Relaxed structures: P6/mmm YB2(11-20) on P-4m2 InGaSb2(100) [zincblende (110)]

4 cells of YB2(11-20) on 3 of InGaSb2(100), with [0001] along [011]; the film is strained by +0.9% and −4.2% in the plane and +0.4% along its normal. The learned potential PET-MAD placed the film on the substrate, for up to three pairs of terminations. DFT then relaxed up to 6 Å on each side of the interface, with the rest of the substrate held and the rest of the film rigid, and the same atoms of each slab alone.

The interface (56 B, 15 Ga, 15 In, 30 Sb and 28 Y atoms), relaxed in r2SCAN+rVV10:
144
Lattice="4.4447 6.3882 0 -8.8893 6.3882 0 0 0 46.08" pbc="T T F"
Sb -2.229 4.46 6.945
Sb 2.215 4.46 6.945
Sb -2.229 10.848 6.945
In -4.452 5.939 7.696
In -0.007 5.939 7.696
In -4.452 12.327 7.696
Ga -2.217 3.246 9.327
Ga 2.228 3.246 9.327
Ga -2.217 9.634 9.327
Sb 0.003 1.752 9.387
Sb -4.441 8.14 9.387
Sb 0.003 8.14 9.387
In 0 0 11.605
Sb -2.222 4.681 11.605
Sb 2.222 4.681 11.605
In -4.445 6.388 11.605
In 0 6.388 11.605
Sb -2.222 11.069 11.605
Sb 0 1.708 13.827
Ga -2.222 3.194 13.827
Ga 2.222 3.194 13.827
Sb -4.445 8.096 13.827
Sb 0 8.096 13.827
Ga -2.222 9.582 13.827
In 0 0 16.049
Sb -2.222 4.681 16.049
Sb 2.222 4.681 16.049
In -4.445 6.388 16.049
In 0 6.388 16.049
Sb -2.222 11.069 16.049
Sb 0 1.708 18.272
Ga -2.222 3.194 18.272
Ga 2.222 3.194 18.272
Sb -4.445 8.096 18.272
Sb 0 8.096 18.272
Ga -2.222 9.582 18.272
In 0 0 20.494
Sb -2.222 4.681 20.494
Sb 2.222 4.681 20.494
In -4.445 6.388 20.494
In 0 6.388 20.494
Sb -2.222 11.069 20.494
Sb -0.077 1.692 22.706
Ga 2.166 3.149 22.712
Ga -2.239 3.235 22.749
Sb -4.421 8.138 22.676
Ga -2.19 9.579 22.676
Sb 0.011 8.089 22.751
Sb -6.685 4.876 24.708
In -4.246 6.226 24.692
In 4.22 6.248 24.799
Sb 2.077 4.497 25.02
In 0.062 6.481 25.05
Sb -2.089 4.466 25.19
Sb 0.583 8.946 26.717
Sb -3.842 8.118 26.803
Ga -1.662 10.211 27.048
Ga -1.701 6.694 27.186
Sb -0.006 1.183 27.262
Ga 1.565 3.394 27.432
Y -1.531 3.722 28.687
Y 0.715 6.765 28.837
Y -6.064 6.968 28.761
Y -3.939 10.194 28.885
B -4.252 3.193 29.124
B -5.68 4.18 29.132
B -1.967 6.397 29.224
B -3.38 7.395 29.15
B -1.127 1.006 29.288
B 1.035 4.187 29.295
B -8.676 6.454 29.284
B -6.474 9.593 29.308
B -2.003 1.621 30.608
B -3.425 2.639 30.56
B -6.426 4.775 30.606
Y -3.819 5.295 30.602
B -7.831 5.839 30.646
B -4.192 7.977 30.607
Y -1.584 8.499 30.63
B 0.238 4.796 30.683
Y 2.856 5.314 30.731
B -1.201 5.828 30.652
B -5.633 9.02 30.672
Y 0.634 2.128 30.753
B -1.212 1.046 32.338
B -4.2 3.194 32.289
Y -1.603 3.719 32.275
B -5.65 4.24 32.288
B 1.008 4.246 32.349
B -8.63 6.385 32.336
B -1.975 6.375 32.311
Y -6.019 6.9 32.281
Y 0.63 6.916 32.281
B -3.425 7.423 32.296
Y -3.806 10.097 32.29
B -6.4 9.574 32.353
B -1.967 1.589 33.949
Y 0.634 2.116 33.948
B -6.412 4.783 33.949
B 0.255 4.783 33.949
Y -3.811 5.31 33.948
Y 2.856 5.31 33.948
B -4.189 7.977 33.949
Y -1.589 8.504 33.948
B -3.433 2.645 33.951
B -7.878 5.839 33.951
B -1.211 5.839 33.951
B -5.656 9.033 33.951
B -1.209 1.047 35.576
B -4.192 3.186 35.573
Y -1.588 3.712 35.634
B -5.653 4.241 35.576
B 1.014 4.241 35.576
B -8.637 6.38 35.573
B -1.97 6.38 35.573
Y -6.032 6.906 35.634
Y 0.635 6.906 35.634
B -3.431 7.435 35.576
B -6.415 9.574 35.573
Y -3.81 10.1 35.634
Y 0.635 2.114 37.226
Y -3.81 5.308 37.226
Y 2.857 5.308 37.226
Y -1.588 8.502 37.226
B -1.989 1.599 37.279
B -3.411 2.627 37.283
B -6.434 4.793 37.279
B 0.233 4.793 37.279
B -7.855 5.822 37.283
B -1.188 5.822 37.283
B -4.212 7.987 37.279
B -5.633 9.016 37.283
B -1.151 0.999 38.679
B -4.247 3.236 38.681
B -5.596 4.193 38.679
B 1.071 4.193 38.679
B -8.692 6.43 38.681
B -2.025 6.43 38.681
B -3.373 7.387 38.679
B -6.47 9.624 38.681
Y -1.587 3.714 39.143
Y -6.032 6.908 39.143
Y 0.635 6.908 39.143
Y -3.809 10.102 39.143

The strained slab of P6/mmm YB2(11-20) alone (56 B and 28 Y atoms), relaxed in r2SCAN+rVV10:
84
Lattice="4.4447 6.3882 0 -8.8893 6.3882 0 0 0 24" pbc="T T F"
Y -1.596 3.704 6.824
Y -6.041 6.897 6.824
Y 0.626 6.897 6.824
Y -3.819 10.092 6.824
B -1.15 0.981 7.285
B -4.266 3.232 7.286
B -5.595 4.175 7.285
B 1.072 4.175 7.285
B -8.711 6.426 7.286
B -2.044 6.426 7.285
B -3.372 7.369 7.286
B -6.488 9.62 7.285
B -1.993 1.59 8.679
Y 0.626 2.107 8.729
B -3.422 2.623 8.679
B -6.438 4.784 8.68
B 0.229 4.784 8.68
Y -3.819 5.301 8.729
Y 2.848 5.301 8.729
B -7.867 5.818 8.679
B -1.2 5.818 8.679
B -4.215 7.978 8.68
Y -1.597 8.495 8.729
B -5.645 9.012 8.679
Y -1.597 3.703 10.312
Y -6.042 6.898 10.312
Y 0.625 6.898 10.312
Y -3.819 10.092 10.312
B -1.217 1.033 10.383
B -4.199 3.179 10.383
B -5.662 4.227 10.383
B 1.006 4.227 10.383
B -8.644 6.373 10.383
B -1.976 6.373 10.383
B -3.439 7.421 10.383
B -6.421 9.567 10.383
B -1.975 1.579 12
Y 0.626 2.106 12
B -3.441 2.635 12.002
B -6.42 4.773 12
B 0.247 4.773 12
Y -3.819 5.3 12
Y 2.848 5.3 12
B -7.886 5.829 12.002
B -1.219 5.829 12.002
B -4.197 7.967 12
Y -1.597 8.494 12
B -5.664 9.023 12.002
B -1.217 1.037 13.628
B -4.2 3.176 13.624
B -5.661 4.231 13.628
B 1.006 4.231 13.628
B -8.645 6.37 13.624
B -1.978 6.37 13.624
B -3.439 7.425 13.628
B -6.422 9.564 13.624
Y -1.595 3.702 13.685
Y -6.04 6.896 13.685
Y 0.627 6.896 13.685
Y -3.818 10.091 13.685
B -1.997 1.589 15.331
Y 0.627 2.104 15.277
B -3.419 2.618 15.335
B -6.442 4.783 15.331
B 0.225 4.783 15.331
Y -3.818 5.298 15.277
Y 2.849 5.298 15.277
B -7.863 5.812 15.335
B -1.196 5.812 15.335
B -4.219 7.978 15.331
Y -1.595 8.492 15.277
B -5.641 9.006 15.335
B -1.159 0.989 16.731
B -4.255 3.226 16.732
B -5.604 4.183 16.731
B 1.063 4.183 16.731
B -8.7 6.42 16.732
B -2.033 6.42 16.732
B -3.381 7.377 16.731
B -6.477 9.614 16.732
Y -1.595 3.704 17.195
Y -6.04 6.898 17.195
Y 0.627 6.898 17.195
Y -3.817 10.092 17.195

The interface (56 B, 15 Ga, 15 In, 30 Sb and 28 Y atoms), relaxed in r2SCAN+rVV10:
144
Lattice="4.4447 6.3882 0 -8.8893 6.3882 0 0 0 46.08" pbc="T T F"
Sb -0.003 1.559 6.733
Sb -4.447 7.947 6.733
Sb -0.003 7.947 6.733
Ga -2.225 2.757 7.593
Ga -6.67 9.146 7.593
Ga -2.225 9.146 7.593
In 0.003 0.08 9.165
In -4.442 6.468 9.165
In 0.003 6.468 9.165
Sb -2.223 4.736 9.326
Sb 2.222 4.736 9.326
Sb -2.223 11.124 9.326
Sb 0 1.708 11.493
Ga -2.222 3.194 11.493
Ga 2.222 3.194 11.493
Sb -4.445 8.096 11.493
Sb 0 8.096 11.493
Ga -2.222 9.582 11.493
In 0 0 13.716
Sb -2.222 4.681 13.716
Sb 2.222 4.681 13.716
In -4.445 6.388 13.716
In 0 6.388 13.716
Sb -2.222 11.069 13.716
Sb 0 1.708 15.938
Ga -2.222 3.194 15.938
Ga 2.222 3.194 15.938
Sb -4.445 8.096 15.938
Sb 0 8.096 15.938
Ga -2.222 9.582 15.938
In 0 0 18.16
Sb -2.222 4.681 18.16
Sb 2.222 4.681 18.16
In -4.445 6.388 18.16
In 0 6.388 18.16
Sb -2.222 11.069 18.16
Sb 0 1.708 20.383
Ga -2.222 3.194 20.383
Ga 2.222 3.194 20.383
Sb -4.445 8.096 20.383
Sb 0 8.096 20.383
Ga -2.222 9.582 20.383
Sb -2.221 4.735 22.525
Sb 2.163 4.637 22.637
In -4.434 6.441 22.631
In 0.024 6.435 22.648
Sb -2.168 11.087 22.563
In -4.472 12.701 22.6
Ga -2.282 3.229 24.683
Sb -4.475 8.318 24.716
Ga -2.08 9.517 24.703
Sb -0.146 1.618 24.842
Ga 2.026 3.135 24.857
Sb 0.029 7.832 25.162
Sb -1.536 5.352 26.36
Sb -6.365 5.006 26.683
In -3.707 6.99 27.022
In -3.964 3.642 27.076
Sb 2.17 4.332 27.291
In 3.775 6.762 27.289
Y 0.576 6.938 28.728
Y -6.205 6.991 28.949
Y -3.893 10.193 28.874
Y -1.571 3.668 28.969
B -4.268 3.276 29.332
B -5.664 4.25 29.291
B -3.474 7.418 29.279
B -1.268 1.056 29.405
B 1.048 4.256 29.363
B -8.77 6.47 29.418
B -2.107 6.474 29.394
B -6.504 9.69 29.374
B -6.493 4.845 30.708
B 0.177 4.854 30.724
B -1.246 5.864 30.696
B -4.257 8.019 30.735
Y -1.647 8.563 30.749
B -5.671 9.077 30.74
B -2.056 1.663 30.792
Y 0.569 2.174 30.826
B -3.492 2.702 30.76
Y -3.888 5.354 30.78
Y 2.793 5.38 30.844
B -7.927 5.888 30.78
B -4.258 3.236 32.431
Y -1.652 3.771 32.397
B -5.714 4.283 32.428
B 0.953 4.291 32.437
B -2.039 6.443 32.434
Y -6.092 6.957 32.396
Y 0.564 6.965 32.38
B -3.492 7.49 32.411
B -6.471 9.628 32.436
Y -3.865 10.151 32.392
B -1.281 1.106 32.455
B -8.686 6.436 32.457
B -2.029 1.642 34.06
Y 0.572 2.169 34.06
B -3.495 2.699 34.062
B -6.473 4.836 34.06
B 0.193 4.836 34.06
Y -3.873 5.363 34.06
Y 2.794 5.363 34.06
B -7.94 5.893 34.062
B -1.273 5.893 34.062
B -4.251 8.03 34.06
Y -1.65 8.557 34.06
B -5.718 9.087 34.062
B -1.271 1.101 35.688
B -4.254 3.24 35.684
Y -1.649 3.766 35.745
B -5.715 4.295 35.688
B 0.952 4.295 35.688
B -8.699 6.434 35.684
B -2.032 6.434 35.684
Y -6.094 6.96 35.745
Y 0.573 6.96 35.745
B -3.493 7.489 35.688
B -6.476 9.628 35.684
Y -3.872 10.154 35.745
Y 0.573 2.168 37.337
Y -3.872 5.362 37.337
Y 2.795 5.362 37.337
Y -1.649 8.556 37.337
B -2.051 1.653 37.391
B -3.473 2.681 37.395
B -6.496 4.847 37.391
B 0.171 4.847 37.391
B -7.917 5.875 37.395
B -1.25 5.875 37.395
B -4.273 8.041 37.391
B -5.695 9.069 37.395
B -1.213 1.053 38.791
B -4.309 3.289 38.792
B -5.657 4.247 38.791
B 1.01 4.247 38.791
B -8.754 6.484 38.792
B -2.087 6.484 38.792
B -3.435 7.441 38.791
B -6.531 9.678 38.792
Y -1.649 3.767 39.254
Y -6.093 6.961 39.254
Y 0.573 6.961 39.254
Y -3.871 10.155 39.254
